Relaxed structures from a DFT study of these cases:
- an O vacancy with added Cl near the interface of amorphous SiO2 on amorphous InGaZnO4 (model 2)
- an O vacancy near the interface of amorphous SiO2 on amorphous InGaZnO4 (model 2)

They can include metastable forms and reference structures, such as a clean host or a free molecule. Learned potentials proposed many of the starting structures, and made any amorphous part.

A periodic cell (ClGa20In20O149Si35Zn20, charge +1), relaxed in r2SCAN:
245
Lattice="11 0 0 0 11 0 0 0 26.7144" pbc="T T T"
O 6.971 1.468 0.115
In 8.398 5.805 0.111
In 10.994 9.046 0.09
O 3.517 9.064 0.15
Zn 9.011 1.167 0.244
O 7.245 3.97 0.529
Zn 10.707 3.535 0.633
O 6.71 6.929 0.754
O 6.788 9.511 0.905
Zn 5.902 0.215 1.012
O 9.735 10.554 0.996
Ga 2.547 10.526 1.131
Zn 2.657 7.565 1.244
O 9.718 7.807 1.29
O 3.954 6.247 1.689
O 4.23 0.053 1.808
O 9.521 2.41 1.786
Zn 2.341 2.554 1.754
O 1.44 9.177 1.823
O 1.008 4.075 2.024
O 9.078 5.327 2.1
O 1.616 0.852 2.169
In 8.475 9.235 2.274
Zn 10.693 6.573 2.376
Zn 10.55 0.734 2.463
In 7.881 3.441 2.591
In 5.712 6.666 2.601
O 1.482 6.837 2.942
O 3.542 3.339 2.96
In 2.835 5.25 3.195
O 6.591 1.987 3.341
O 7.465 7.641 3.46
Ga 4.562 10.259 3.476
O 8.935 10.819 3.544
O 6.744 5.067 3.642
Ga 1.627 8.59 3.651
O 3.532 8.752 3.71
In 0.055 3.617 3.812
Ga 8.483 5.982 3.846
O 6.365 10.185 3.759
Zn 4.81 2.391 4.02
Zn 1.908 0.831 4.281
O 0.151 1.643 4.256
Ga 7.353 0.669 4.432
O 9.134 4.072 4.407
O 4.431 6.257 4.422
O 10.061 6.738 4.431
O 3.853 0.626 4.496
O 0.912 10.015 4.626
O 1.54 4.643 5.083
Zn 6.883 8.682 5.121
Zn 10.076 0.091 5.16
Ga 5.723 5.139 5.332
Ga 3.715 7.715 5.462
O 1.789 7.778 5.548
O 8.622 1.345 5.649
O 4.563 3.639 5.598
O 5.026 9.013 5.967
Ga 2.761 3.612 6.134
In 0.246 6.337 6.123
O 6.648 6.732 6.122
O 8.307 9.574 6.104
O 6.168 0.963 6.229
O 2.353 1.795 6.282
In 9.025 3.244 6.414
O 7.036 4.224 6.407
In 4.295 0.074 6.515
Ga 1.085 9.481 6.47
O 10.974 10.967 6.941
O 3.974 6.672 7.039
O 9.552 5.307 7.124
Zn 7.85 0.386 7.288
Zn 6.138 2.687 7.256
Ga 7.733 5.794 7.317
O 2.686 9.88 7.268
Ga 0.882 1.481 7.416
O 10.878 3.014 7.417
Zn 5.569 7.747 7.489
O 10.869 8.317 7.452
Ga 9.05 8.839 7.579
O 2.797 4.104 7.897
O 8.031 2.268 8.131
O 1.069 6.096 8.184
Ga 2.968 5.938 8.362
O 8.21 7.398 8.356
O 4.417 0.612 8.59
Zn 10.987 4.509 8.651
O 8.369 10.123 8.791
Zn 3.33 2.497 8.871
O 5.39 3.058 8.994
O 1.659 1.425 9.09
O 7.183 5.244 9.062
O 5.422 8.737 9.051
Ga 0.662 7.806 9.229
In 3.542 9.705 9.172
O 2.571 7.75 9.571
Ga 8.594 2.699 9.805
O 4.142 5.736 9.823
Ga 8.713 6.166 9.804
Ga 5.641 4.641 9.9
Zn 9.836 10.575 10.013
O 9.491 4.379 10.146
O 0.485 9.55 10.066
O 9.948 1.505 10.175
O 10.342 7.035 10.245
In 7.043 8.956 10.286
In 5.277 1.333 10.417
Ga 0.683 1.988 10.515
O 3.688 2.625 10.858
O 1.046 3.798 10.853
O 7.347 2.149 11.097
Ga 3.688 7.077 11.136
O 3.495 10.582 11.063
O 7.895 7.131 11.166
O 6.102 10.621 11.323
O 8.743 9.742 11.531
Ga 2.744 3.903 11.669
O 5.905 4.736 11.729
O 5.306 7.859 11.848
In 1.577 10.106 11.75
Zn 10.596 4.689 11.894
O 0.89 1.083 12.092
O 2.964 5.681 12.249
In 9.686 7.943 12.219
O 2.722 8.266 12.316
In 7.662 0.408 12.423
Zn 6.888 3.379 12.656
In 6.701 6.409 12.729
In 4.426 9.645 12.742
O 10.789 6.291 12.875
Zn 1.463 7.063 13.193
O 0.311 9.04 13.335
O 6.191 1.822 13.497
O 2.594 3.407 13.452
O 8.066 4.717 13.525
O 10.34 3.445 13.606
O 8.211 7.556 13.817
O 2.422 10.522 13.808
O 8.969 0.753 13.884
In 0.955 2.078 13.874
O 5.609 10.453 14.213
In 3.441 5.088 14.266
O 5.278 6.203 14.336
Si 9.159 4.064 14.546
Si 1.136 9.862 14.501
Si 5.619 0.973 14.761
O 0.149 0.057 15.028
Si 9.512 0.002 15.17
O 4.159 1.516 15.237
O 2.198 6.516 15.179
Si 8.199 8.102 15.329
O 8.937 9.517 15.355
O 8.282 3.038 15.454
O 4.083 8.262 15.547
Si 5.314 7.207 15.631
O 1.611 2.396 15.748
O 9.84 4.989 15.742
O 6.644 8.062 15.783
O 1.478 8.943 15.787
O 6.585 1.15 16.073
Si 3.143 2.372 16.125
Si 2.596 7.826 16.067
O 3.799 3.959 16.168
O 9.177 0.803 16.533
Si 7.965 1.867 16.512
O 8.946 7.268 16.506
O 5.034 6.157 16.834
Si 9.326 5.81 17.015
Si 4.569 4.739 17.411
O 3.175 1.937 17.68
O 2.722 7.712 17.688
O 5.823 3.882 17.883
O 8.151 5.112 17.881
O 7.933 2.469 18.023
O 10.477 6.06 18.219
O 0.76 0.756 18.386
Si 7.309 3.865 18.509
O 3.588 4.956 18.658
Si 2.003 1.77 18.762
Cl 5.585 8.252 18.786
Si 3.567 8.165 19.002
O 1.349 3.191 19.224
O 9.885 9.743 19.285
O 3.208 9.637 19.488
Si 10.905 0.013 19.554
Si 10.511 6.208 19.78
O 2.814 1.181 20.036
O 7.284 4.013 20.115
O 3.192 7.064 20.141
Si 3.685 5.518 20.183
O 10.011 1.111 20.366
O 9.974 7.47 20.532
O 0.133 5.047 20.616
O 1.025 10.381 20.556
Si 2.606 10.671 20.567
Si 1.305 3.851 20.691
Si 9.376 9.024 20.675
O 5.173 5.428 20.751
O 7.798 8.964 21.03
O 2.652 4.647 21.061
Si 6.409 4.585 21.372
O 7.805 0.496 21.814
Si 9.425 0.598 21.801
O 1.001 2.74 21.79
O 9.91 10 21.88
O 3.206 10.565 22.027
O 5.793 3.373 22.234
O 7.33 5.569 22.233
Si 7.261 9.995 22.226
O 5.667 9.872 22.28
O 10.004 1.541 22.964
Si 4.454 10.646 23.033
Si 0.447 2.245 23.229
O 4.978 1.136 23.338
O 9.603 5.026 23.383
O 8.823 7.446 23.371
Si 8.246 5.926 23.532
Si 5.304 2.688 23.606
O 7.862 9.773 23.715
O 1.363 1.207 24.067
O 3.917 3.345 24.178
O 0.472 3.521 24.186
O 0.922 6.04 24.272
Si 8.878 8.697 24.411
O 3.95 9.962 24.392
Si 10.762 4.925 24.493
O 6.462 2.9 24.728
O 3.193 7.401 24.781
O 7.548 5.674 24.929
O 10.317 9.197 24.854
Si 2.047 6.411 25.383
Si 4.002 8.685 25.381
O 5.578 8.315 25.456
Si 1.2 1.279 25.699
Si 3.45 3.543 25.718
O 8.151 8.212 25.797
O 2.754 4.991 25.883
O 10.215 4.917 26.035
O 10.775 1.861 26.192
O 2.368 2.39 26.265
O 1.533 10.821 26.292
Si 6.37 2.941 26.359
O 1.297 7.168 26.594
Si 6.728 8.274 26.561
O 4.761 3.207 26.651

A periodic cell (ClGa20In20O149Si35Zn20, charge +1), relaxed in r2SCAN:
245
Lattice="11 0 0 0 11 0 0 0 26.7144" pbc="T T T"
In 0.003 9.007 0.013
In 8.466 5.79 0.116
O 3.508 9.011 0.108
Zn 9.057 1.143 0.243
O 7.024 1.451 0.223
Zn 10.774 3.48 0.604
O 7.259 3.977 0.598
O 6.752 6.904 0.73
O 6.82 9.475 0.882
Zn 5.919 0.159 1.007
O 9.774 10.515 0.973
Ga 2.551 10.483 1.084
Zn 2.661 7.529 1.219
O 9.73 7.763 1.227
Zn 2.383 2.521 1.749
O 3.985 6.235 1.689
O 4.236 0.001 1.779
O 9.575 2.397 1.785
O 1.442 9.142 1.792
O 1.057 4.051 2
O 1.645 0.818 2.138
O 9.133 5.319 2.113
In 8.513 9.22 2.24
Zn 10.732 6.572 2.346
Zn 10.596 0.709 2.438
In 7.94 3.435 2.609
In 5.753 6.654 2.579
O 1.508 6.825 2.94
O 3.545 3.312 2.997
In 2.868 5.241 3.189
O 6.632 2.011 3.369
O 7.498 7.649 3.44
Ga 4.576 10.254 3.466
O 8.964 10.816 3.519
Ga 1.647 8.587 3.632
O 6.789 5.083 3.658
O 3.546 8.749 3.708
O 6.384 10.197 3.744
In 0.092 3.614 3.787
Ga 8.525 5.999 3.843
Zn 4.854 2.396 4.039
O 0.189 1.64 4.231
Zn 1.946 0.832 4.261
Ga 7.395 0.667 4.413
O 9.184 4.091 4.417
O 4.459 6.264 4.43
O 10.09 6.771 4.433
O 3.888 0.626 4.489
O 0.939 10.017 4.61
Zn 10.104 0.11 5.138
O 1.563 4.662 5.067
Zn 6.905 8.688 5.102
Ga 5.763 5.168 5.337
Ga 3.734 7.721 5.462
O 8.651 1.374 5.634
O 4.608 3.656 5.608
O 1.811 7.788 5.553
O 5.042 9.032 5.952
Ga 2.793 3.63 6.098
In 0.264 6.36 6.131
O 6.663 6.781 6.142
O 8.333 9.59 6.068
O 6.188 0.995 6.245
O 2.372 1.821 6.24
In 9.044 3.291 6.415
O 7.061 4.276 6.436
In 4.328 0.085 6.516
Ga 1.115 9.507 6.459
O 0.005 0.002 6.919
O 3.992 6.711 7.077
O 9.558 5.376 7.16
Zn 7.876 0.444 7.269
Zn 6.148 2.728 7.273
O 2.712 9.905 7.27
Ga 0.898 1.535 7.372
O 10.906 3.083 7.402
Ga 7.736 5.852 7.35
Zn 5.569 7.812 7.5
O 10.896 8.356 7.458
Ga 9.084 8.881 7.545
O 2.823 4.121 7.861
O 8.044 2.334 8.118
O 1.098 6.154 8.22
Ga 2.98 5.931 8.365
O 8.204 7.492 8.398
O 4.427 0.666 8.599
Zn 0.015 4.557 8.689
O 8.434 10.2 8.739
Zn 3.368 2.526 8.841
O 1.685 1.478 9.039
O 5.439 3.094 9.039
O 7.141 5.356 9.099
O 5.419 8.818 9.058
In 3.515 9.79 9.199
Ga 0.677 7.871 9.258
O 2.595 7.829 9.637
Ga 8.608 2.768 9.789
Ga 8.708 6.237 9.848
Ga 5.625 4.691 9.935
O 4.028 5.674 9.918
Zn 9.944 10.648 9.93
O 0.593 9.64 10.045
O 9.981 1.586 10.085
O 9.472 4.457 10.161
In 7.134 9.022 10.172
O 10.327 7.14 10.27
Ga 0.711 2.105 10.434
In 5.241 1.371 10.473
O 1.056 3.937 10.738
O 3.656 2.701 10.835
O 7.405 2.196 11.11
O 3.515 10.71 11.099
Ga 3.597 7.175 11.168
O 7.862 7.195 11.213
O 6.157 10.634 11.299
O 8.82 9.818 11.437
Ga 2.775 4.096 11.556
O 5.891 4.776 11.781
O 5.245 7.845 11.827
In 1.575 10.232 11.821
Zn 10.633 4.744 11.92
O 0.841 1.19 11.989
In 7.765 0.461 12.346
O 2.847 5.853 12.28
In 9.618 8.009 12.269
O 2.712 8.467 12.434
In 4.565 9.685 12.634
Zn 6.879 3.4 12.684
In 6.608 6.466 12.775
O 10.743 6.366 12.909
Zn 1.397 7.225 13.25
O 2.626 3.542 13.325
O 0.21 9.144 13.336
O 6.188 1.77 13.39
O 10.386 3.371 13.493
O 8.056 4.627 13.664
In 1.162 2.07 13.817
O 8.049 7.615 13.862
O 1.999 10.946 13.957
O 8.302 10.973 14.191
In 3.324 5.189 14.303
O 5.335 10.501 14.307
O 5.141 6.358 14.445
Si 9.227 3.882 14.518
Si 0.846 10.022 14.585
Si 5.506 1.052 14.687
O 4.051 1.718 14.994
O 10.742 0.051 15.181
O 2.061 6.611 15.195
O 8.534 2.665 15.344
Si 8.022 7.928 15.444
Si 9.19 10.643 15.449
O 1.65 2.762 15.668
Si 5.125 7.372 15.745
O 3.879 8.399 15.724
O 9.931 4.72 15.777
O 1.305 9.043 15.779
O 9.09 9.065 15.81
O 6.483 8.205 15.876
O 6.346 1.406 16.06
Si 3.17 2.524 16.054
Si 2.378 7.911 16.141
O 3.994 4.033 16.171
O 8.426 6.699 16.428
Si 7.849 1.784 16.512
O 8.714 0.451 16.763
Si 9.525 5.694 16.951
O 4.796 6.39 17.003
Si 4.799 4.832 17.38
O 3.168 1.833 17.499
O 6.357 4.449 17.55
O 2.31 7.723 17.754
O 10.693 6.281 17.932
O 7.951 2.539 17.959
O 0.805 0.58 18.268
O 8.799 5.03 18.426
Si 2.025 1.644 18.613
Si 7.49 3.932 18.573
O 4.034 4.491 18.742
O 1.323 3.039 19.058
O 9.988 9.538 19.165
Si 2.746 7.96 19.284
Si 10.077 5.932 19.416
Si 10.936 10.863 19.456
O 3.274 9.441 19.619
O 3.817 6.866 19.749
O 2.936 1.083 19.828
O 7.121 3.94 20.114
Si 3.783 5.3 20.131
O 9.964 0.939 20.201
O 9.405 7.169 20.186
O 10.793 4.788 20.27
Si 1.119 3.815 20.461
Si 9.253 8.808 20.464
Si 2.672 10.662 20.532
Cl 1.196 7.557 20.572
O 1.075 10.466 20.554
O 2.396 4.765 20.745
O 7.672 8.948 20.85
O 4.99 5.108 21.146
Si 6.376 4.388 21.504
O 7.827 0.423 21.731
Si 9.449 0.408 21.658
O 0.984 2.741 21.657
O 9.851 9.776 21.686
O 3.256 10.755 22.003
Si 7.239 9.935 22.112
O 5.642 9.845 22.222
O 5.988 3.057 22.315
O 7.304 5.419 22.288
O 10.105 1.327 22.804
Si 4.462 10.586 23.045
Si 0.479 2.151 23.088
O 8.801 7.373 23.309
O 9.616 4.972 23.358
Si 8.258 5.853 23.532
O 5.067 0.972 23.611
O 7.859 9.694 23.596
Si 5.415 2.537 23.721
O 1.411 1.166 23.993
O 0.419 3.396 24.091
O 4.03 3.274 24.2
O 0.965 5.909 24.261
Si 8.874 8.645 24.323
O 3.855 9.771 24.277
Si 10.777 4.817 24.452
O 6.554 2.85 24.832
O 3.24 7.25 24.807
O 10.32 9.137 24.773
O 7.6 5.635 24.955
Si 2.063 6.293 25.39
O 5.589 8.296 25.441
Si 3.999 8.582 25.352
Si 1.225 1.226 25.625
Si 3.502 3.457 25.724
O 8.161 8.209 25.735
O 2.767 4.88 25.908
O 10.243 4.825 26.003
O 10.812 1.809 26.162
O 2.414 2.296 26.226
O 1.536 10.762 26.235
Si 6.411 2.912 26.451
Si 6.757 8.243 26.527
O 1.302 7.085 26.578
O 4.788 3.139 26.703

A periodic cell (ClGa20In20O149Si35Zn20, net moment 1 μB), relaxed in r2SCAN:
245
Lattice="11 0 0 0 11 0 0 0 26.7144" pbc="T T T"
O 6.977 1.476 0.105
In 8.411 5.834 0.129
In 10.998 9.037 0.083
O 3.506 9.057 0.142
Zn 9.011 1.153 0.236
O 7.242 3.987 0.521
Zn 10.697 3.529 0.636
O 6.711 6.957 0.749
O 6.795 9.543 0.907
O 9.74 10.538 0.987
Zn 5.947 0.273 1.125
Ga 2.548 10.523 1.127
Zn 2.652 7.559 1.248
O 9.708 7.774 1.254
O 3.952 6.24 1.679
O 4.229 0.041 1.811
O 9.505 2.395 1.766
Zn 2.331 2.548 1.77
O 1.433 9.172 1.813
O 1 4.061 2.021
O 9.075 5.315 2.102
O 1.609 0.844 2.158
In 8.48 9.215 2.27
Zn 10.684 6.562 2.384
Zn 10.541 0.731 2.462
In 7.874 3.431 2.583
In 5.707 6.666 2.598
O 3.571 3.343 2.921
O 1.479 6.832 2.929
In 2.838 5.244 3.195
O 6.576 1.939 3.278
O 7.468 7.63 3.456
Ga 4.549 10.243 3.481
O 8.929 10.809 3.533
O 6.731 5.054 3.634
Ga 1.616 8.582 3.649
O 3.521 8.737 3.699
O 6.356 10.172 3.749
In 0.056 3.623 3.83
Ga 8.475 5.967 3.854
Zn 4.806 2.377 4.005
O 0.142 1.637 4.243
Zn 1.897 0.822 4.286
Ga 7.343 0.656 4.423
O 9.116 4.062 4.401
O 4.427 6.251 4.421
O 10.058 6.731 4.422
O 3.843 0.62 4.489
O 0.9 10.01 4.621
O 1.556 4.64 5.075
Zn 6.879 8.67 5.119
Zn 10.067 0.086 5.157
Ga 5.718 5.131 5.329
Ga 3.708 7.706 5.463
O 1.785 7.776 5.541
O 8.613 1.345 5.633
O 4.565 3.62 5.584
O 5.017 9.009 5.957
Ga 2.766 3.6 6.131
In 0.245 6.33 6.122
O 6.644 6.73 6.12
O 8.303 9.57 6.099
O 6.162 0.96 6.212
O 2.345 1.784 6.276
In 9.018 3.24 6.413
O 7.026 4.222 6.411
In 4.286 0.073 6.512
Ga 1.077 9.476 6.469
O 10.966 10.964 6.939
O 3.971 6.667 7.042
O 9.543 5.304 7.131
Zn 7.842 0.383 7.279
Zn 6.128 2.679 7.257
Ga 7.723 5.792 7.324
O 2.678 9.876 7.266
Ga 0.877 1.476 7.417
O 10.874 3.01 7.413
Zn 5.561 7.748 7.489
O 10.867 8.311 7.454
Ga 9.049 8.836 7.574
O 2.804 4.092 7.893
O 8.027 2.262 8.126
O 1.071 6.092 8.194
Ga 2.968 5.924 8.365
O 8.204 7.401 8.363
O 4.41 0.612 8.587
Zn 10.975 4.51 8.642
O 8.373 10.126 8.785
Zn 3.332 2.489 8.875
O 5.393 3.049 9.002
O 1.653 1.423 9.094
O 7.179 5.244 9.072
O 5.419 8.743 9.051
Ga 0.667 7.802 9.233
In 3.534 9.705 9.172
O 2.576 7.747 9.583
Ga 8.591 2.701 9.8
O 4.136 5.723 9.832
Ga 8.714 6.167 9.807
Ga 5.638 4.634 9.907
Zn 9.854 10.57 9.994
O 0.502 9.55 10.065
O 9.941 1.503 10.18
O 9.489 4.38 10.15
O 10.345 7.036 10.253
In 7.054 8.957 10.272
In 5.268 1.318 10.425
Ga 0.676 1.991 10.518
O 3.683 2.624 10.864
O 1.043 3.796 10.868
O 7.351 2.156 11.101
Ga 3.684 7.082 11.134
O 3.506 10.595 11.068
O 7.899 7.133 11.174
O 6.119 10.612 11.342
O 8.766 9.746 11.526
Ga 2.745 3.91 11.669
O 5.894 4.734 11.742
In 1.586 10.111 11.758
Zn 10.595 4.696 11.893
O 5.304 7.848 11.851
O 0.879 1.081 12.095
In 9.691 7.944 12.221
O 2.951 5.692 12.252
O 2.728 8.279 12.331
In 7.704 0.422 12.396
Zn 6.879 3.374 12.66
In 6.7 6.409 12.728
In 4.454 9.649 12.729
O 10.787 6.291 12.89
Zn 1.46 7.074 13.188
O 0.313 9.039 13.358
O 6.21 1.805 13.505
O 2.602 3.414 13.458
O 8.058 4.712 13.543
O 10.338 3.437 13.617
O 8.211 7.56 13.829
O 2.412 10.549 13.822
O 8.959 0.752 13.911
In 0.968 2.079 13.872
O 5.586 10.442 14.249
In 3.443 5.105 14.26
O 5.283 6.215 14.351
Si 1.137 9.872 14.515
Si 9.159 4.056 14.552
Si 5.624 0.967 14.766
O 0.146 0.058 15.055
Si 9.512 0.001 15.19
O 4.169 1.535 15.237
O 2.2 6.521 15.199
Si 8.2 8.104 15.338
O 8.942 9.515 15.382
O 8.285 3.04 15.477
Si 5.319 7.215 15.645
O 4.088 8.267 15.578
O 9.846 4.985 15.747
O 1.615 2.404 15.754
O 6.649 8.069 15.806
O 1.488 8.958 15.806
O 6.581 1.149 16.089
Si 3.15 2.386 16.12
Si 2.597 7.831 16.08
O 3.803 3.972 16.176
Si 7.962 1.863 16.525
O 8.946 7.264 16.516
O 9.173 0.799 16.557
O 5.049 6.164 16.852
Si 9.331 5.807 17.015
Si 4.574 4.746 17.416
O 3.185 1.945 17.678
O 2.717 7.712 17.706
O 5.825 3.889 17.898
O 8.164 5.109 17.894
O 7.927 2.465 18.04
O 10.488 6.059 18.218
O 0.768 0.76 18.378
Si 7.312 3.866 18.517
O 3.591 4.962 18.665
Si 2.008 1.778 18.75
Cl 5.586 8.25 18.809
Si 3.566 8.165 19.013
O 1.35 3.196 19.218
O 9.895 9.744 19.274
Si 10.91 0.018 19.543
O 3.212 9.639 19.497
Si 10.516 6.209 19.777
O 2.818 1.19 20.027
O 7.291 4.022 20.123
Si 3.686 5.52 20.189
O 3.191 7.066 20.156
O 10.01 1.116 20.349
O 9.979 7.473 20.527
O 0.136 5.048 20.616
O 1.028 10.394 20.552
Si 2.609 10.684 20.565
Si 1.305 3.849 20.688
Si 9.38 9.028 20.664
O 5.172 5.429 20.761
O 7.801 8.969 21.014
O 2.652 4.644 21.064
Si 6.411 4.587 21.38
O 7.801 0.501 21.783
Si 9.421 0.605 21.783
O 0.998 2.733 21.78
O 9.911 10.008 21.865
O 3.211 10.587 22.024
O 5.796 3.365 22.228
O 7.323 5.573 22.247
Si 7.261 10.001 22.21
O 5.667 9.871 22.267
O 9.994 1.548 22.947
Si 4.459 10.647 23.033
Si 0.441 2.244 23.222
O 4.999 1.13 23.343
O 9.605 5.046 23.378
O 8.81 7.463 23.361
Si 8.247 5.94 23.54
Si 5.313 2.687 23.607
O 7.872 9.796 23.694
O 1.354 1.203 24.053
O 3.921 3.338 24.167
O 0.465 3.524 24.168
O 0.93 6.037 24.26
Si 8.876 8.715 24.404
O 3.941 9.956 24.378
Si 10.763 4.93 24.491
O 6.473 2.913 24.72
O 3.204 7.396 24.769
O 10.323 9.198 24.839
O 7.561 5.696 24.941
Si 2.056 6.408 25.374
Si 4.002 8.685 25.379
O 5.58 8.336 25.452
Si 1.199 1.275 25.691
Si 3.452 3.536 25.71
O 8.142 8.252 25.786
O 2.761 4.987 25.866
O 10.218 4.917 26.029
O 10.772 1.857 26.174
O 2.368 2.385 26.243
O 1.538 10.818 26.279
Si 6.378 2.949 26.355
O 4.766 3.204 26.635
O 1.303 7.167 26.578
Si 6.726 8.308 26.565

A periodic cell (ClGa20In20O149Si35Zn20, net moment 1 μB), relaxed in r2SCAN:
245
Lattice="11 0 0 0 11 0 0 0 26.7144" pbc="T T T"
O 7.012 1.385 0.069
In 8.448 5.707 0.067
In 0.066 9.004 0.091
O 3.583 9.063 0.067
Zn 9.062 1.11 0.221
O 7.314 3.89 0.475
Zn 10.75 3.478 0.636
O 6.819 6.88 0.732
O 6.843 9.456 0.895
O 9.798 10.508 0.98
Zn 5.975 0.168 1.068
Ga 2.61 10.507 1.136
Zn 2.718 7.559 1.212
O 9.784 7.766 1.272
O 9.532 2.356 1.742
O 4.012 6.253 1.674
O 4.28 0.009 1.818
Zn 2.353 2.538 1.815
O 1.514 9.142 1.794
O 1.015 4.053 2.035
O 9.101 5.28 2.072
O 1.652 0.817 2.176
In 8.545 9.188 2.267
Zn 10.734 6.505 2.36
Zn 10.577 0.718 2.462
In 7.916 3.405 2.578
In 5.768 6.665 2.583
O 3.605 3.355 2.935
O 1.521 6.821 2.915
In 2.885 5.257 3.196
O 6.603 1.951 3.298
O 7.508 7.622 3.455
Ga 4.574 10.244 3.509
O 8.952 10.807 3.518
O 6.761 5.049 3.63
Ga 1.635 8.566 3.643
O 3.534 8.745 3.717
Ga 8.51 5.949 3.829
O 6.38 10.165 3.757
In 0.093 3.629 3.859
Zn 4.836 2.384 4.025
O 0.159 1.635 4.241
Zn 1.91 0.808 4.297
Ga 7.369 0.648 4.41
O 9.136 4.048 4.391
O 4.456 6.265 4.42
O 10.097 6.696 4.399
O 3.86 0.63 4.496
O 0.9 9.999 4.604
O 1.579 4.654 5.083
Zn 6.89 8.66 5.123
Zn 10.072 0.089 5.155
Ga 5.738 5.146 5.325
Ga 3.716 7.717 5.464
O 1.785 7.777 5.542
O 8.615 1.345 5.633
O 4.581 3.634 5.599
O 5.024 9.025 5.961
Ga 2.78 3.612 6.136
In 0.244 6.339 6.135
O 6.637 6.75 6.137
O 8.317 9.571 6.083
O 6.155 0.981 6.233
O 2.346 1.8 6.281
In 9.004 3.255 6.409
O 7.028 4.242 6.421
In 4.288 0.087 6.528
Ga 1.074 9.48 6.461
O 10.976 10.979 6.929
O 3.955 6.688 7.048
O 9.526 5.329 7.136
Zn 7.825 0.406 7.277
Zn 6.1 2.71 7.274
Ga 7.708 5.811 7.347
O 2.673 9.887 7.257
Ga 0.87 1.5 7.413
O 10.858 3.032 7.413
Zn 5.541 7.77 7.503
O 10.854 8.329 7.457
Ga 9.035 8.848 7.574
O 2.782 4.117 7.893
O 8.004 2.293 8.115
O 1.045 6.116 8.217
Ga 2.94 5.947 8.363
O 8.169 7.433 8.389
O 4.367 0.646 8.601
Zn 10.95 4.532 8.659
O 8.356 10.153 8.769
Zn 3.294 2.529 8.901
O 5.352 3.082 9.019
O 1.613 1.463 9.106
O 7.138 5.274 9.096
O 5.379 8.777 9.058
In 3.486 9.742 9.182
Ga 0.631 7.837 9.254
O 2.541 7.788 9.591
Ga 8.548 2.751 9.786
O 4.092 5.761 9.835
Ga 8.67 6.203 9.846
Ga 5.588 4.668 9.929
Zn 9.845 10.592 9.968
O 0.506 9.608 10.052
O 9.878 1.531 10.194
O 9.448 4.419 10.156
O 10.289 7.105 10.275
In 7.033 8.975 10.256
In 5.206 1.345 10.449
Ga 0.615 2.034 10.516
O 0.98 3.845 10.849
O 3.639 2.682 10.9
O 7.298 2.211 11.071
Ga 3.624 7.12 11.133
O 3.464 10.663 11.07
O 7.834 7.15 11.22
O 6.095 10.628 11.332
O 8.744 9.768 11.5
Ga 2.666 3.954 11.69
O 5.803 4.781 11.774
In 1.538 10.181 11.78
Zn 10.537 4.716 11.922
O 5.242 7.864 11.858
O 0.809 1.142 12.101
O 2.879 5.75 12.246
In 7.719 0.481 12.313
In 9.595 7.969 12.276
O 2.673 8.347 12.334
Zn 6.784 3.396 12.651
In 4.431 9.683 12.684
In 6.605 6.444 12.794
O 10.718 6.323 12.905
Zn 1.367 7.171 13.174
O 6.192 1.76 13.42
O 0.231 9.08 13.377
O 2.418 3.53 13.485
O 10.2 3.441 13.6
O 7.933 4.738 13.554
O 2.285 10.637 13.845
O 8.829 0.726 13.939
In 0.852 2.116 13.902
O 8.093 7.6 13.898
In 3.31 5.213 14.27
O 5.366 10.477 14.299
O 5.137 6.355 14.449
Si 1.019 9.951 14.532
Si 9.03 4.064 14.558
Si 5.532 1.02 14.707
O 0.019 0.127 15.067
O 4.147 1.817 15.052
Si 9.389 0.015 15.23
O 2.073 6.642 15.189
Si 8.12 8.11 15.429
O 8.159 3.026 15.458
O 8.892 9.511 15.458
O 9.716 4.978 15.733
O 1.545 2.376 15.785
Si 5.199 7.335 15.764
O 3.944 8.367 15.81
O 6.563 8.144 15.917
O 1.352 9.068 15.851
O 6.455 1.147 16.055
Si 3.096 2.471 16.056
Si 2.417 7.91 16.131
O 3.542 4.13 16.216
Si 7.816 1.875 16.529
O 9.037 0.819 16.59
O 8.892 7.247 16.563
O 4.924 6.322 17.005
Si 9.235 5.76 17.054
Si 4.463 4.835 17.397
O 3.307 1.814 17.527
O 5.701 3.855 17.538
O 7.936 5.136 17.804
O 2.316 7.713 17.778
O 7.737 2.48 18.04
O 1.097 0.285 18.214
O 10.385 5.795 18.22
Si 7.075 3.903 18.399
Si 2.198 1.463 18.621
O 3.667 5.009 18.769
O 1.568 2.81 19.233
Si 2.765 8.149 19.231
O 10.231 9.239 19.241
O 4.021 9.184 19.44
Si 0.364 10.389 19.351
O 3.094 0.773 19.804
Si 10.418 5.571 19.82
O 6.658 4.114 19.937
O 1.741 9.443 19.93
Cl 9.376 3.894 20.349
Si 3.673 5.525 20.305
O 2.856 6.949 20.272
Si 3.24 10.3 20.342
O 10.893 0.497 20.419
O 0.842 5.059 20.351
Si 1.613 3.65 20.625
O 10.022 6.968 20.553
Si 9.626 8.53 20.654
O 5.089 5.816 20.997
O 8.037 8.731 20.957
O 3.034 4.273 21.093
Si 6.26 4.742 21.378
O 8.373 0.222 21.485
Si 9.98 0.121 21.727
O 1.216 2.611 21.774
O 10.327 9.488 21.809
O 3.473 10.331 21.895
Si 7.578 9.892 22.049
O 5.975 9.975 22.122
O 7.398 5.547 22.164
O 5.704 3.517 22.265
O 10.382 1.14 22.889
Si 4.706 10.593 22.939
O 5.031 1.146 23.172
Si 0.663 2.103 23.192
O 9.66 4.984 23.346
O 8.896 7.389 23.352
Si 8.305 5.876 23.483
Si 5.296 2.692 23.577
O 8.114 9.77 23.575
O 1.625 1.202 24.124
O 0.44 3.389 24.101
O 3.908 3.252 24.216
O 1.015 5.908 24.25
O 4.205 9.886 24.279
Si 10.818 4.824 24.447
Si 9.004 8.647 24.374
O 6.473 2.829 24.69
O 3.237 7.383 24.717
O 10.451 9.103 24.832
O 7.595 5.631 24.877
Si 4.098 8.635 25.326
Si 2.118 6.368 25.352
O 5.649 8.195 25.448
Si 1.295 1.262 25.732
O 8.214 8.241 25.741
Si 3.506 3.511 25.764
O 2.863 4.984 25.892
O 10.271 4.829 25.99
O 10.84 1.807 26.164
O 2.404 2.401 26.344
Si 6.421 2.862 26.327
O 1.61 10.795 26.3
Si 6.812 8.226 26.542
O 1.366 7.133 26.553
O 4.83 3.156 26.658
